Relaxed point defects in PbCa2O4 (Pbam)

Each is one defect in a periodic cell, named by the atoms that it adds and removes. Nearby atoms may have rearranged, and its site needn't be the most stable one. Unless it was free, the lattice is the bulk crystal's, which may come from another functional.

One interstitial Pb atom (Ca24O48Pb13, charge +3, atomic moments summing to 0.9 μB), loosely relaxed in r2SCAN:
85
Lattice="5.8331 -9.7778 0 5.8331 9.7778 0 5.8331 0 10.1624" pbc="T T T"
O 4.991 -7.877 0.02
Pb 3.088 -4.966 0.015
Pb 8.64 -4.92 0.007
O 3.772 -2.966 0.016
O 9.637 -3.027 0.027
O 6.668 -2.034 0.03
Pb 5.777 -0.117 0.003
O 5.008 1.893 0.036
O 2.087 2.872 0.025
O 7.899 2.923 0.026
Ca 5.87 5.175 0.026
O 6.568 7.679 0.015
Pb 5.822 9.717 0.017
Ca 6.255 -6.706 1.719
O 4.323 -5.414 1.75
O 7.368 -4.45 1.73
Ca 5.406 -3.172 1.724
Ca 2.483 -1.862 1.707
Ca 8.276 -1.847 1.718
O 10.258 -0.55 1.74
O 4.421 -0.531 1.715
O 1.376 0.371 1.692
O 7.146 0.515 1.723
Ca 3.271 1.669 1.705
Ca 9.226 1.689 1.72
O 4.393 4.434 1.674
O 7.39 5.416 1.678
Pb 6.278 2.804 1.818
Ca 5.293 6.977 1.941
O 7.947 -6.907 3.376
Pb 8.757 -4.95 3.426
O 3.737 -2.952 3.405
O 6.652 -2.035 3.392
Pb 5.776 -0.126 3.439
Pb 11.701 0.012 3.449
O 4.993 1.884 3.412
O 10.848 1.938 3.393
O 7.947 2.879 3.392
Pb 8.728 4.885 3.422
O 9.511 -2.972 3.466
O 6.668 7.819 3.483
O 7.211 0.458 5.049
Ca 9.162 -8.024 5.116
O 10.136 -5.417 5.101
O 7.337 -4.507 5.101
Ca 5.421 -3.205 5.062
Ca 11.251 -3.188 5.148
Ca 8.339 -1.794 5.103
O 4.42 -0.471 5.118
O 10.263 -0.495 5.087
O 13.055 0.471 5.135
Ca 9.172 1.724 5.101
Ca 6.254 3.094 5.141
Ca 12.086 3.068 5.083
O 10.13 4.358 5.086
O 7.344 5.272 5.098
Ca 8.331 7.997 5.111
O 6.661 -1.956 6.722
O 9.509 6.804 6.734
O 10.854 -7.835 6.808
Pb 8.725 -4.933 6.788
O 9.55 -2.986 6.806
O 12.469 -2.011 6.808
Pb 11.63 -0.074 6.78
Pb 5.876 0.022 6.761
O 10.816 1.891 6.778
O 7.945 2.868 6.819
O 13.784 2.875 6.798
Pb 8.776 4.817 6.789
Ca 11.115 6.974 8.267
Ca 12.125 2.846 8.373
Ca 12.09 -6.722 8.492
O 10.172 -5.417 8.469
O 13.192 -4.459 8.462
Ca 11.24 -3.174 8.468
Ca 8.317 -1.862 8.492
Ca 14.098 -1.812 8.48
O 10.239 -0.523 8.492
O 16.101 -0.549 8.457
O 7.219 0.387 8.51
O 13.017 0.448 8.509
Ca 9.14 1.698 8.49
Ca 15.026 1.691 8.473
O 13.186 5.33 8.532
O 10.226 4.412 8.55

O in place of one Ca atom (Ca23O49Pb12, charge +2), loosely relaxed in r2SCAN:
84
Lattice="5.8331 -9.7778 0 5.8331 9.7778 0 5.8331 0 10.1624" pbc="T T T"
Pb 8.75 -4.867 0.023
O 3.768 -3.025 0.02
Pb 5.807 0 0.013
O 4.985 1.946 0.011
O 7.928 2.93 0.017
Pb 5.9 9.664 0.043
O 4.997 -7.574 0.145
O 5.521 -6.636 1.135
O 4.596 -5.622 1.402
O 10.283 -0.424 1.632
O 7.517 -4.163 1.695
Ca 5.486 -3.122 1.678
Ca 2.523 -1.848 1.69
Ca 8.343 -1.793 1.684
O 4.448 -0.531 1.701
O 1.421 0.308 1.669
O 7.213 0.484 1.71
Ca 3.156 1.852 1.697
Ca 6.221 3.046 1.696
O 4.346 4.424 1.7
O 7.461 5.32 1.705
Ca 5.431 6.596 1.694
Ca 9.152 1.727 1.786
O 3.78 -3.035 3.34
Pb 8.737 -4.879 3.367
O 9.585 -2.917 3.391
O 6.64 -1.951 3.397
Pb 5.804 -0.009 3.395
Pb 11.689 -0.028 3.388
O 5.001 1.941 3.399
O 7.933 2.935 3.403
O 6.656 7.779 3.379
O 8.011 -6.831 3.476
O 10.74 1.826 3.494
Pb 8.643 4.899 3.522
Ca 12.066 3.116 4.943
Ca 9.166 -8.026 5.092
O 10.162 -5.325 5.072
O 7.341 -4.375 5.062
Ca 5.403 -3.095 5.099
Ca 11.214 -3.083 5.097
Ca 8.304 -1.783 5.087
O 4.425 -0.495 5.111
O 10.284 -0.538 5.103
O 13.072 0.441 5.065
O 7.207 0.471 5.103
Ca 9.14 1.754 5.145
Ca 6.226 3.106 5.113
O 10.112 4.42 5.093
O 7.314 5.377 5.14
Ca 8.314 8 5.091
Pb 8.735 -4.905 6.707
O 13.734 2.923 6.736
O 10.852 -7.798 6.815
O 9.539 -2.936 6.789
O 6.625 -1.922 6.819
O 12.497 -1.939 6.79
Pb 5.82 0.027 6.798
Pb 11.669 0.007 6.776
O 10.838 1.951 6.762
O 7.916 2.944 6.798
Pb 8.75 4.902 6.828
O 9.557 6.873 6.786
O 10.095 -5.403 8.43
Ca 14.961 1.856 8.441
Ca 12.052 3.085 8.429
O 13.14 5.321 8.39
Ca 12.133 -6.586 8.521
O 13.175 -4.387 8.479
Ca 11.246 -3.1 8.455
Ca 8.33 -1.787 8.466
Ca 14.177 -1.719 8.493
O 10.26 -0.491 8.473
O 13.042 0.514 8.471
Ca 9.177 1.755 8.474
O 10.157 4.433 8.464
Ca 11.24 6.617 8.464
O 16.089 -0.281 8.61
O 7.188 0.496 8.555
Pb 14.474 4.899 10.031
O 15.435 -2.912 10.138
O 12.485 -1.94 10.146
O 8.024 2.953 10.068
O 12.524 7.689 10.149

O in place of one Ca atom (Ca23O49Pb12, charge -2), loosely relaxed in r2SCAN:
84
Lattice="5.8331 -9.7778 0 5.8331 9.7778 0 5.8331 0 10.1624" pbc="T T T"
Pb 5.81 0.017 0.006
O 7.536 -4.041 1.62
O 1.442 0.288 1.604
O 4.192 -5.355 1.672
Ca 5.428 -3.2 1.671
Ca 2.499 -1.802 1.666
Ca 8.318 -1.711 1.655
O 4.417 -0.464 1.68
O 10.305 -0.459 1.689
O 7.221 0.53 1.687
Ca 3.128 1.85 1.658
Ca 9.408 1.991 1.689
Ca 6.241 3.057 1.688
O 4.328 4.456 1.706
O 7.294 5.379 1.674
Ca 5.396 6.717 1.666
O 7.489 -6.432 2.792
Pb 8.726 -4.739 3.319
O 3.729 -2.92 3.367
O 9.59 -2.814 3.396
O 6.632 -1.944 3.371
Pb 5.802 0.017 3.35
Pb 11.748 0.054 3.371
O 4.969 1.97 3.408
O 7.893 2.941 3.408
Pb 8.703 4.904 3.365
O 6.651 7.824 3.377
O 10.736 1.86 3.534
O 7.751 -7.598 3.628
Ca 12.014 3.172 4.949
O 10.07 -5.365 4.997
O 7.332 -4.415 5.041
Ca 5.387 -3.085 5.057
Ca 11.223 -3.046 5.067
Ca 8.314 -1.74 5.065
O 4.449 -0.517 5.084
O 10.282 -0.521 5.112
O 7.206 0.456 5.076
Ca 9.122 1.734 5.096
Ca 6.216 3.14 5.088
O 10.104 4.473 5.069
O 7.308 5.377 5.074
Ca 8.306 7.952 5.077
Ca 9.204 -8.132 5.186
O 13.119 0.284 5.182
Pb 8.725 -4.906 6.743
O 9.536 -2.942 6.745
O 6.65 -1.978 6.744
O 13.736 2.921 6.743
O 9.542 6.851 6.75
O 10.86 -7.809 6.797
O 12.447 -2.011 6.797
Pb 5.838 -0.005 6.78
Pb 11.647 -0.019 6.77
O 10.844 1.969 6.75
O 7.894 2.936 6.772
Pb 8.722 4.887 6.776
O 10.128 -5.333 8.436
O 16.093 -0.528 8.408
O 7.251 0.424 8.442
Ca 9.17 1.758 8.428
Ca 12.063 3.128 8.431
O 10.17 4.475 8.427
O 13.167 5.362 8.43
Ca 11.222 6.676 8.434
O 13.172 -4.376 8.46
Ca 11.216 -3.11 8.455
Ca 8.309 -1.789 8.451
Ca 14.13 -1.801 8.451
O 10.246 -0.479 8.458
O 13.045 0.447 8.456
Ca 14.96 1.747 8.459
Ca 12.067 -6.646 8.601
O 10.772 -7.909 10.012
O 8.047 2.947 10
O 9.557 -2.925 10.137
O 15.421 -2.899 10.111
O 12.447 -1.938 10.141
O 10.827 1.97 10.137
O 13.731 2.935 10.125
Pb 14.54 4.896 10.143
O 12.469 7.78 10.106
Pb 14.574 -4.87 10.158
Pb 11.655 9.761 10.152

O in place of one Ca atom (Ca23O49Pb12, charge +1, atomic moments summing to 0.9 μB), loosely relaxed in r2SCAN:
84
Lattice="5.8331 -9.7778 0 5.8331 9.7778 0 5.8331 0 10.1624" pbc="T T T"
Pb 8.734 -4.872 0.023
O 3.775 -3.032 0.037
Pb 5.804 0.003 0.006
O 4.993 1.953 0.005
O 7.943 2.925 0.024
Pb 5.911 9.635 0.036
O 5.049 -7.518 0.191
O 5.588 -6.603 1.13
O 4.688 -5.649 1.433
O 10.276 -0.418 1.608
O 1.421 0.308 1.65
O 7.492 -4.184 1.684
Ca 5.496 -3.091 1.692
Ca 2.522 -1.842 1.703
Ca 8.343 -1.791 1.69
O 4.438 -0.528 1.701
O 7.218 0.471 1.713
Ca 3.16 1.861 1.687
Ca 6.215 3.049 1.692
O 4.352 4.428 1.684
O 7.458 5.314 1.709
Ca 5.416 6.597 1.706
Ca 9.139 1.713 1.79
O 3.776 -3.026 3.344
Pb 8.726 -4.882 3.36
O 9.576 -2.915 3.395
O 6.636 -1.946 3.411
Pb 5.798 -0.005 3.392
Pb 11.674 0.001 3.391
O 5.001 1.947 3.395
O 7.93 2.937 3.398
O 6.649 7.795 3.376
O 8.012 -6.837 3.464
O 10.734 1.859 3.455
Pb 8.631 4.908 3.534
Ca 12.064 3.118 4.926
Ca 9.159 -8.024 5.08
O 10.176 -5.323 5.084
O 7.333 -4.378 5.079
Ca 5.404 -3.099 5.106
Ca 11.202 -3.072 5.097
Ca 8.308 -1.788 5.09
O 4.418 -0.488 5.122
O 10.276 -0.536 5.104
O 13.072 0.438 5.062
O 7.209 0.466 5.114
Ca 9.15 1.731 5.134
Ca 6.222 3.105 5.109
O 10.109 4.436 5.086
O 7.306 5.383 5.141
Ca 8.305 8.009 5.102
Pb 8.744 -4.917 6.696
O 10.841 1.956 6.75
O 13.74 2.914 6.736
O 10.849 -7.799 6.82
O 9.535 -2.945 6.806
O 6.619 -1.925 6.83
O 12.491 -1.949 6.793
Pb 5.82 0.026 6.793
Pb 11.661 0.002 6.777
O 7.92 2.937 6.777
Pb 8.754 4.897 6.844
O 9.555 6.878 6.788
Ca 14.955 1.846 8.435
Ca 12.051 3.073 8.416
O 13.125 5.31 8.392
Ca 12.146 -6.585 8.487
O 10.099 -5.41 8.465
O 13.164 -4.398 8.467
Ca 11.251 -3.102 8.455
Ca 8.336 -1.789 8.464
Ca 14.167 -1.724 8.494
O 10.245 -0.486 8.476
O 13.054 0.505 8.463
Ca 9.178 1.758 8.467
O 10.163 4.427 8.459
Ca 11.229 6.609 8.468
O 16.084 -0.275 8.625
O 7.196 0.481 8.554
Pb 14.447 4.911 10.023
O 15.428 -2.91 10.139
O 12.481 -1.938 10.149
O 8.001 2.948 10.056
O 12.537 7.657 10.153

O in place of one Ca atom (Ca23O49Pb12, charge -1, atomic moments summing to 0.9 μB), loosely relaxed in r2SCAN:
84
Lattice="5.8331 -9.7778 0 5.8331 9.7778 0 5.8331 0 10.1624" pbc="T T T"
Ca 3.198 1.802 1.594
O 4.193 -5.342 1.684
O 7.53 -4.097 1.673
Ca 5.414 -3.201 1.679
Ca 2.499 -1.792 1.671
Ca 8.317 -1.693 1.66
O 4.413 -0.449 1.668
O 10.285 -0.448 1.67
O 1.437 0.312 1.657
O 7.209 0.533 1.689
Ca 9.432 2.01 1.692
Ca 6.257 3.039 1.701
O 7.273 5.347 1.673
Ca 5.403 6.705 1.667
O 4.252 4.387 1.781
O 7.341 -6.513 2.693
Pb 8.744 -4.674 3.346
O 3.719 -2.915 3.369
O 9.608 -2.761 3.392
O 6.632 -1.949 3.373
Pb 5.799 0.007 3.359
Pb 11.673 -0.001 3.364
O 4.952 1.953 3.41
O 7.906 2.933 3.408
Pb 8.691 4.91 3.374
O 6.644 7.807 3.379
O 10.786 1.868 3.538
O 7.834 -7.444 3.563
O 10.06 -5.363 4.972
O 7.326 -4.468 4.976
Ca 11.992 3.155 5.019
Ca 5.378 -3.083 5.057
Ca 11.226 -3.056 5.073
Ca 8.313 -1.717 5.073
O 4.44 -0.515 5.093
O 10.273 -0.507 5.128
O 13.095 0.366 5.117
O 7.204 0.461 5.082
Ca 9.12 1.75 5.091
Ca 6.222 3.13 5.083
O 10.109 4.467 5.073
O 7.3 5.367 5.077
Ca 8.305 7.968 5.072
Ca 9.214 -8.142 5.195
Pb 8.732 -4.911 6.747
O 9.532 -2.954 6.734
O 6.654 -1.992 6.742
O 13.742 2.921 6.736
O 10.851 -7.813 6.792
O 12.462 -1.984 6.778
Pb 5.841 -0.012 6.786
Pb 11.658 -0.002 6.767
O 10.849 1.979 6.754
O 7.896 2.938 6.771
Pb 8.723 4.889 6.772
O 9.538 6.85 6.752
O 10.127 -5.331 8.434
O 10.261 -0.484 8.45
O 16.107 -0.532 8.419
O 7.264 0.42 8.439
Ca 9.177 1.757 8.409
Ca 12.067 3.127 8.449
O 10.17 4.47 8.432
O 13.169 5.357 8.423
Ca 11.223 6.68 8.438
O 13.17 -4.376 8.465
Ca 11.219 -3.101 8.453
Ca 8.311 -1.793 8.45
Ca 14.138 -1.802 8.45
O 13.056 0.448 8.45
Ca 14.974 1.743 8.472
Ca 12.069 -6.642 8.584
O 10.797 -7.894 10.02
O 8.049 2.939 10.001
O 9.556 -2.924 10.14
O 15.414 -2.931 10.137
O 10.834 1.968 10.136
O 13.748 2.932 10.131
Pb 14.538 4.902 10.15
O 12.47 7.797 10.124
Pb 14.571 -4.887 10.151
O 12.456 -1.953 10.152
Pb 5.846 0.007 10.161
Pb 11.652 0.01 10.157

O in place of one Pb atom (Ca24O49Pb11, charge +2, atomic moments summing to 1.7 μB), loosely relaxed in r2SCAN:
84
Lattice="5.8331 -9.7778 0 5.8331 9.7778 0 5.8331 0 10.1624" pbc="T T T"
Pb 8.743 -4.893 0.012
O 9.567 -2.926 0.009
O 5.077 1.984 0.015
O 2.082 2.917 0.009
O 4.974 -8.169 0.081
O 11.061 0.232 0.25
O 10.318 -0.267 1.292
Ca 6.32 -6.734 1.743
O 4.319 -5.449 1.666
O 7.354 -4.415 1.697
Ca 5.379 -3.156 1.682
Ca 8.247 -1.859 1.656
Ca 2.499 -1.67 1.692
O 4.476 -0.447 1.669
O 7.304 0.406 1.691
Ca 3.38 1.798 1.705
Ca 6.244 3.144 1.696
O 4.303 4.413 1.701
O 7.35 5.331 1.68
Ca 5.43 6.618 1.688
Ca 9.091 1.875 1.773
O 1.502 0.508 1.873
O 9.574 -2.876 3.336
Pb 5.856 -0.006 3.349
O 7.939 -6.829 3.416
Pb 8.75 -4.861 3.395
O 3.722 -2.924 3.366
O 6.637 -1.982 3.375
O 10.838 1.927 3.376
O 5.055 1.961 3.393
O 7.918 2.953 3.422
Pb 8.751 4.902 3.386
O 6.628 7.812 3.361
Pb 11.839 0.058 3.464
O 4.437 -0.481 5.047
O 10.316 -0.467 5.031
Ca 9.19 -7.994 5.06
O 10.154 -5.331 5.08
O 7.367 -4.394 5.093
Ca 5.412 -3.108 5.065
Ca 11.238 -3.095 5.073
Ca 8.343 -1.776 5.051
O 7.266 0.451 5.054
Ca 9.192 1.765 5.106
Ca 6.256 3.139 5.081
Ca 12.097 3.148 5.105
O 10.15 4.431 5.085
O 7.36 5.37 5.092
Ca 8.326 7.981 5.098
O 13.126 0.459 5.165
Pb 5.841 -0.008 6.67
O 10.852 -7.854 6.788
Pb 8.762 -4.888 6.785
O 9.564 -2.925 6.788
O 12.448 -1.985 6.777
O 6.66 -1.932 6.775
Pb 11.657 -0.013 6.803
O 10.892 1.973 6.774
O 7.938 2.896 6.782
O 13.779 2.934 6.779
Pb 8.754 4.887 6.765
O 9.567 6.868 6.779
O 16.03 -0.58 8.331
O 7.315 0.628 8.287
Ca 12.144 -6.728 8.447
Ca 8.353 -1.724 8.44
Ca 14.957 1.743 8.42
O 10.168 -5.452 8.503
O 13.194 -4.438 8.458
Ca 11.222 -3.176 8.469
Ca 14.069 -1.879 8.477
O 10.256 -0.417 8.481
O 13.086 0.413 8.474
Ca 9.287 1.878 8.499
Ca 12.117 3.153 8.477
O 10.135 4.404 8.469
O 13.176 5.376 8.476
Ca 11.221 6.692 8.45
O 12.572 7.699 10.147
Pb 8.747 -4.89 10.154
O 9.539 -2.925 10.151
O 12.438 -2.007 10.157
Pb 11.689 -0.003 10.152
O 13.802 2.904 10.153

O in place of one Pb atom (Ca24O49Pb11, charge -2, atomic moments summing to 1.8 μB), loosely relaxed in r2SCAN:
84
Lattice="5.8331 -9.7778 0 5.8331 9.7778 0 5.8331 0 10.1624" pbc="T T T"
O 5.861 -9.085 0.01
O 3.756 -2.947 -0.001
O 6.638 -1.977 -0.001
Ca 2.419 -1.686 1.639
Ca 5.437 6.737 1.64
O 4.345 -5.408 1.659
O 7.341 -4.456 1.701
Ca 5.393 -3.131 1.686
Ca 8.316 -1.782 1.712
O 4.435 -0.465 1.676
O 7.175 0.491 1.677
Ca 3.373 1.794 1.697
Ca 6.28 3.089 1.683
O 4.319 4.414 1.678
O 7.339 5.268 1.711
Ca 6.319 -6.712 1.755
Ca 9.165 1.686 1.752
O 1.532 0.526 1.947
O 10.019 -0.414 2.037
Pb 11.633 -0.014 3.333
O 7.969 -6.832 3.416
Pb 8.773 -4.883 3.394
O 3.728 -2.942 3.363
O 9.563 -2.944 3.404
O 6.644 -1.987 3.382
Pb 5.83 -0.01 3.386
O 5.027 1.978 3.378
O 10.872 2.014 3.419
O 7.957 2.89 3.395
Pb 8.77 4.865 3.369
O 6.645 7.783 3.398
O 4.435 -0.468 5.013
Ca 9.181 -8.048 5.071
O 10.175 -5.343 5.094
O 7.36 -4.446 5.094
Ca 5.421 -3.122 5.083
Ca 11.254 -3.119 5.071
Ca 8.329 -1.762 5.095
O 10.268 -0.471 5.141
O 7.212 0.454 5.056
O 13.046 0.456 5.101
Ca 9.179 1.729 5.086
Ca 6.266 3.101 5.061
Ca 12.099 3.101 5.095
O 10.176 4.433 5.065
O 7.359 5.332 5.06
Ca 8.331 8.016 5.06
O 10.873 -7.762 6.74
O 7.967 2.944 6.742
Pb 8.768 -4.914 6.788
O 9.559 -2.942 6.791
O 6.643 -1.997 6.755
O 12.478 -1.987 6.771
Pb 5.803 -0.012 6.826
Pb 11.661 -0.011 6.769
O 10.858 1.977 6.779
O 13.789 2.889 6.761
Pb 8.771 4.891 6.761
O 9.562 6.832 6.75
O 15.849 -0.419 8.111
O 7.368 0.514 8.214
Ca 12.148 -6.697 8.399
Ca 14.147 -1.785 8.444
Ca 14.997 1.681 8.403
O 13.174 5.273 8.446
O 10.179 -5.402 8.497
O 13.173 -4.451 8.455
Ca 11.224 -3.122 8.469
Ca 8.25 -1.69 8.516
O 10.271 -0.474 8.48
O 13.009 0.486 8.479
Ca 9.2 1.789 8.459
Ca 12.111 3.093 8.472
O 10.153 4.42 8.476
Ca 11.267 6.742 8.516
O 10.933 -7.954 10.154
Pb 14.579 -4.888 10.159
O 15.369 -2.921 10.16
Pb 11.645 -0.013 10.16
O 10.859 1.977 10.157
O 7.919 2.923 10.157
O 13.841 2.876 10.158
Pb 14.561 4.894 10.159
O 12.564 7.63 10.161

O in place of one Pb atom (Ca24O49Pb11, charge -4), loosely relaxed in r2SCAN:
84
Lattice="5.8331 -9.7778 0 5.8331 9.7778 0 5.8331 0 10.1624" pbc="T T T"
Pb 3.026 -4.987 0.002
O 2.118 2.888 0.036
Pb 2.928 4.857 0.002
O 4.854 -6.958 0.266
Ca 2.42 -1.749 1.637
Ca 9.287 1.589 1.616
Ca 5.47 6.724 1.627
O 7.391 -4.404 1.713
Ca 5.386 -3.049 1.711
Ca 8.34 -1.829 1.716
O 4.494 -0.546 1.667
O 7.211 0.463 1.661
Ca 3.366 1.745 1.707
Ca 6.32 3.068 1.686
O 4.353 4.411 1.679
O 7.382 5.239 1.702
Ca 6.327 -6.576 1.83
O 4.413 -5.153 1.835
O 10.056 -0.505 2.08
O 1.688 0.399 2.091
Pb 11.699 -0.028 3.305
O 8.008 -6.84 3.437
Pb 8.809 -4.898 3.398
O 9.573 -2.959 3.421
O 3.703 -2.895 3.434
O 6.674 -1.998 3.4
Pb 5.86 -0.02 3.383
O 5.043 1.962 3.366
O 10.904 1.993 3.414
O 7.989 2.88 3.378
Pb 8.759 4.887 3.394
O 6.648 7.725 3.429
O 4.473 -0.48 5.001
O 7.235 0.447 5.027
Ca 9.19 1.724 5.049
Ca 9.19 -8.074 5.056
O 10.188 -5.354 5.084
O 7.346 -4.47 5.067
Ca 5.412 -3.139 5.087
Ca 11.259 -3.138 5.074
Ca 8.343 -1.745 5.101
O 10.29 -0.471 5.124
Ca 6.279 3.08 5.083
Ca 12.102 3.073 5.101
O 10.17 4.401 5.093
O 7.338 5.289 5.081
Ca 8.346 8.042 5.079
O 13.056 0.442 5.151
O 6.638 -2.049 6.736
O 5.034 1.981 6.692
O 13.771 2.89 6.727
O 9.551 6.779 6.746
Pb 8.747 -4.898 6.768
O 9.552 -2.915 6.753
O 12.478 -2.017 6.768
Pb 5.837 -0.032 6.849
Pb 11.645 -0.04 6.77
O 10.848 1.955 6.783
O 7.955 2.917 6.767
Pb 8.755 4.851 6.784
O 15.801 -0.505 7.987
O 7.459 0.428 8.106
O 10.194 -5.317 8.35
Ca 14.958 1.603 8.329
Ca 14.147 -1.857 8.44
O 13.203 5.247 8.445
Ca 12.052 -6.858 8.532
O 13.197 -4.452 8.49
Ca 11.226 -3.141 8.454
Ca 8.243 -1.738 8.528
O 10.291 -0.525 8.495
O 12.995 0.441 8.466
Ca 9.181 1.743 8.451
Ca 12.108 3.093 8.468
O 10.17 4.401 8.489
Ca 11.296 6.714 8.529
O 10.759 -8.313 9.832
O 9.616 -2.995 10.141
O 13.758 2.873 10.129
O 15.39 -2.95 10.16
O 12.498 -1.997 10.155
Pb 11.669 -0.034 10.156
O 10.859 1.94 10.159
O 12.562 7.585 10.16

O in place of one Pb atom (Ca24O49Pb11, charge +3, atomic moments summing to 0.8 μB), loosely relaxed in r2SCAN:
84
Lattice="5.8331 -9.7778 0 5.8331 9.7778 0 5.8331 0 10.1624" pbc="T T T"
O 3.692 -2.92 0.001
O 9.571 -2.933 0.017
O 6.596 -2.024 0.004
Pb 5.866 -0.008 0.007
O 5.116 2 0.005
O 2.083 2.925 0.008
O 4.987 -8.188 0.062
O 11.057 0.226 0.199
O 10.388 -0.28 1.263
Ca 6.314 -6.698 1.736
O 4.32 -5.453 1.67
O 7.362 -4.434 1.714
Ca 5.384 -3.176 1.686
Ca 8.234 -1.879 1.665
Ca 2.546 -1.695 1.718
O 4.453 -0.409 1.665
O 7.321 0.387 1.691
Ca 3.479 1.893 1.674
Ca 6.277 3.167 1.694
O 4.294 4.392 1.707
O 7.35 5.353 1.681
Ca 5.426 6.621 1.679
Ca 9.086 1.87 1.769
O 7.356 -9.039 2.029
O 9.586 -2.872 3.333
Pb 5.854 -0.009 3.347
O 6.626 7.876 3.326
O 7.919 -6.911 3.387
Pb 8.756 -4.868 3.39
O 3.714 -2.926 3.367
O 6.621 -1.995 3.365
O 10.813 1.897 3.376
O 5.077 1.97 3.384
O 7.925 2.951 3.42
Pb 8.751 4.897 3.385
Pb 11.747 0.04 3.574
Ca 9.19 -8.022 5.044
Ca 8.324 -1.788 5.045
O 4.43 -0.487 5.03
O 7.259 0.44 5.029
O 10.134 -5.348 5.052
O 7.362 -4.437 5.056
Ca 5.409 -3.112 5.062
Ca 11.229 -3.104 5.081
O 10.273 -0.483 5.106
Ca 9.165 1.758 5.128
Ca 6.249 3.134 5.074
Ca 12.088 3.135 5.113
O 10.142 4.423 5.089
O 7.355 5.371 5.091
Ca 8.329 7.984 5.117
O 13.102 0.445 5.188
Pb 5.84 -0.008 6.651
O 10.837 -7.856 6.772
Pb 8.762 -4.902 6.787
O 9.559 -2.946 6.779
O 12.435 -1.992 6.781
O 6.664 -1.936 6.771
O 10.895 1.967 6.778
O 7.93 2.884 6.786
O 13.776 2.927 6.769
Pb 8.752 4.886 6.766
O 9.567 6.866 6.778
Pb 11.657 -0.017 6.854
O 7.316 0.702 8.217
O 16.032 -0.623 8.29
Ca 12.142 -6.73 8.434
Ca 8.36 -1.729 8.421
Ca 14.952 1.734 8.396
Ca 11.228 6.703 8.447
O 10.171 -5.449 8.501
O 13.195 -4.435 8.454
Ca 11.218 -3.184 8.475
Ca 14.063 -1.893 8.482
O 10.255 -0.416 8.514
O 13.095 0.395 8.495
Ca 9.3 1.887 8.499
Ca 12.122 3.167 8.476
O 10.134 4.403 8.464
O 13.179 5.378 8.472
O 13.818 2.905 10.148
Pb 8.749 -4.889 10.15
Pb 14.576 -4.891 10.158
O 12.584 7.754 10.159

O in place of one Pb atom (Ca24O49Pb11, charge +1, atomic moments summing to 2.5 μB), loosely relaxed in r2SCAN:
84
Lattice="5.8331 -9.7778 0 5.8331 9.7778 0 5.8331 0 10.1624" pbc="T T T"
Pb 8.743 -4.89 0
O 9.569 -2.92 0.005
Pb 5.851 -0.001 0.003
O 5.071 1.986 0.018
O 2.084 2.911 0.006
O 4.978 -8.15 0.103
O 11.097 0.251 0.295
O 10.32 -0.248 1.345
Ca 8.27 -1.826 1.647
Ca 6.318 -6.739 1.737
O 4.322 -5.444 1.669
O 7.35 -4.424 1.688
Ca 5.389 -3.145 1.678
Ca 2.509 -1.667 1.701
O 4.486 -0.451 1.674
O 7.3 0.422 1.702
Ca 3.385 1.802 1.715
Ca 6.248 3.139 1.698
O 4.307 4.421 1.698
O 7.349 5.331 1.678
Ca 5.426 6.62 1.687
Ca 9.103 1.873 1.767
O 1.542 0.499 1.916
O 9.571 -2.872 3.334
O 7.94 -6.824 3.416
Pb 8.747 -4.857 3.39
O 3.725 -2.931 3.36
O 6.65 -1.984 3.365
Pb 5.864 -0.001 3.371
O 10.843 1.934 3.387
O 5.054 1.971 3.391
O 7.918 2.941 3.421
Pb 8.748 4.895 3.388
O 6.625 7.808 3.362
Pb 11.832 0.058 3.451
O 4.416 -0.484 4.996
O 10.305 -0.466 5.027
Ca 9.189 -7.996 5.064
O 10.155 -5.322 5.071
O 7.369 -4.406 5.09
Ca 5.417 -3.122 5.056
Ca 11.237 -3.097 5.069
Ca 8.326 -1.775 5.062
O 7.228 0.441 5.103
Ca 9.177 1.755 5.105
Ca 6.251 3.126 5.091
Ca 12.096 3.138 5.104
O 10.152 4.414 5.069
O 7.349 5.359 5.08
Ca 8.326 7.979 5.088
O 13.114 0.461 5.171
Pb 5.734 -0.052 6.729
O 9.56 6.83 6.747
O 10.852 -7.819 6.77
Pb 8.77 -4.897 6.789
O 9.573 -2.932 6.784
O 6.657 -1.964 6.759
O 12.455 -1.977 6.772
Pb 11.65 -0.01 6.796
O 10.878 1.974 6.775
O 7.946 2.901 6.785
O 13.783 2.929 6.784
Pb 8.754 4.874 6.762
O 15.989 -0.526 8.258
O 7.319 0.579 8.276
Ca 12.131 -6.738 8.442
Ca 14.123 -1.817 8.447
Ca 8.348 -1.744 8.425
Ca 14.988 1.676 8.434
Ca 11.207 6.731 8.44
O 10.182 -5.426 8.51
O 13.193 -4.449 8.459
Ca 11.246 -3.16 8.47
O 10.25 -0.424 8.478
O 13.049 0.442 8.482
Ca 9.281 1.867 8.504
Ca 12.128 3.145 8.48
O 10.144 4.409 8.474
O 13.181 5.38 8.479
O 12.576 7.692 10.147
Pb 8.753 -4.889 10.152
O 9.546 -2.921 10.154
O 12.46 -1.99 10.151
O 13.805 2.906 10.158
